Relaxed surfaces of PbTiO3 (P4mm)

Miller indices refer to the conventional cell with roughly a = 3.9 Å, c = 4.2 Å. A slab's termination, or an adsorbate's site, needn't be the most stable one. Unless it was free, the lattice is the bulk crystal's, which may come from another functional.

A (100) slab (30 O, 10 Pb and 10 Ti atoms), relaxed in r2SCAN+rVV10:
50
Lattice="3.8729 0 0 0 8.4456 0 0 0 34.0647" pbc="T T F"
O 1.936 6.843 7.445
Pb 0 8.277 7.456
O 1.936 0.74 8.947
O 0 2.682 9.243
Ti 1.936 6.365 9.178
O 0 6.895 9.314
Ti 1.936 2.48 9.415
O 1.936 4.599 9.352
O 1.936 2.556 11.244
Pb 0 4.295 11.19
O 1.936 6.933 11.196
Pb 0 8.438 11.175
O 1.936 4.764 13.096
Ti 1.936 6.532 13.114
O 0 6.89 13.134
O 1.936 0.518 13.217
Ti 1.936 2.275 13.213
O 0 2.653 13.171
Pb 0 0.005 15.09
O 1.936 2.679 15.105
Pb 0 4.251 15.09
O 1.936 6.849 15.085
O 1.936 0.528 17.023
O 0 2.654 17.025
O 1.936 4.75 17.042
Ti 1.936 6.513 17.009
O 0 6.877 17.039
Ti 1.936 2.29 17.056
Pb 0 0.028 18.974
O 1.936 2.626 18.979
Pb 0 4.228 18.974
O 1.936 6.902 18.959
O 1.936 4.74 20.847
O 0 2.667 20.931
Ti 1.936 6.498 20.851
O 0 6.876 20.894
O 1.936 0.541 20.969
Ti 1.936 2.309 20.951
O 1.936 6.778 22.82
Pb 0 0.072 22.875
O 1.936 2.71 22.869
Pb 0 4.215 22.89
Ti 1.936 6.703 24.65
O 1.936 0.376 24.713
O 0 2.672 24.751
O 0 6.904 24.822
Ti 1.936 2.142 24.887
O 1.936 4.963 25.118
O 1.936 2.62 26.62
Pb 0 4.054 26.608
